Relaxed crystal structures

BaTi(BO3)2 (R-3), relaxed in PBE:
{"group": "R-3", "cell": {"a": 5.055, "c": 16.828}, "sites": [["Ba", "3a", 0, 0, 0], ["Ti", "3b", 0, 0, 0.5], ["B", "6c", 0, 0, 0.2326], ["O", "18f", 0.0245, 0.458, 0.9024]]}

LaZrBO5 (C2/c), relaxed in PBE:
{"group": "C2/c", "cell": {"a": 6.619, "b": 8.881, "c": 7.285, "beta": 111.31}, "sites": [["La", "4e", 0, 0.1539, 0.25], ["Zr", "4b", 0.5, 0, 0.5], ["B", "4e", 0, 0.1833, 0.75], ["O", "4e", 0.5, 0.0898, 0.75], ["O", "8f", 0.1673, 0.0794, 0.8959], ["O", "8f", 0.4025, 0.2183, 0.3669]]}
